Relaxed point defects in Nb6Hf20N27 (Fm-3m)

Each is one defect in a periodic cell, named by the atoms that it adds and removes. Nearby atoms may have rearranged, and its site needn't be the most stable one. Unless it was free, the lattice is the bulk crystal's, which may come from another functional.

One N vacancy (Hf20N26Nb6), relaxed in r2SCAN:
52
Lattice="6.743 0 -6.743 -6.743 -6.743 0 0 6.743 -6.743" pbc="T T T"
Nb 0 0 -11.398
Hf 2.191 2.191 -11.295
Hf 4.552 4.552 -11.295
N 4.474 2.269 -11.217
N 2.269 4.474 -11.217
N 0 0 -9.083
N 2.269 2.269 -9.012
N 4.474 4.474 -9.012
Hf 0 -2.179 -8.922
Hf -2.179 0 -8.922
Hf 2.179 0 -8.922
Hf 0 2.179 -8.922
Hf 4.552 2.191 -8.934
Hf 2.191 4.552 -8.934
Nb 0 -4.655 -6.743
N 0 -2.34 -6.743
Hf -2.179 -2.179 -6.743
Hf 2.179 -2.179 -6.743
Nb -4.655 0 -6.743
N -2.34 0 -6.743
N 2.34 0 -6.743
Nb 4.655 0 -6.743
Hf -2.179 2.179 -6.743
Hf 2.179 2.179 -6.743
N 0 2.34 -6.743
N 4.464 2.279 -6.743
N 2.279 4.464 -6.743
Nb 0 4.655 -6.743
Hf -2.191 -4.552 -4.552
Hf -4.552 -2.191 -4.552
Hf 0 -2.179 -4.564
Hf -2.179 0 -4.564
Hf 2.179 0 -4.564
Hf 0 2.179 -4.564
N -4.474 -4.474 -4.474
N 0 -4.464 -4.464
N -2.269 -2.269 -4.474
N -4.464 0 -4.464
N 4.464 0 -4.464
N 0 4.464 -4.464
N 0 0 -4.403
N -2.269 -4.474 -2.269
N -4.474 -2.269 -2.269
N 0 -2.279 -2.279
N -2.279 0 -2.279
N 2.279 0 -2.279
N 0 2.279 -2.279
Hf -4.552 -4.552 -2.191
Hf -2.191 -2.191 -2.191
Nb 0 0 -2.088
N -4.464 -4.464 0
N -2.279 -2.279 0
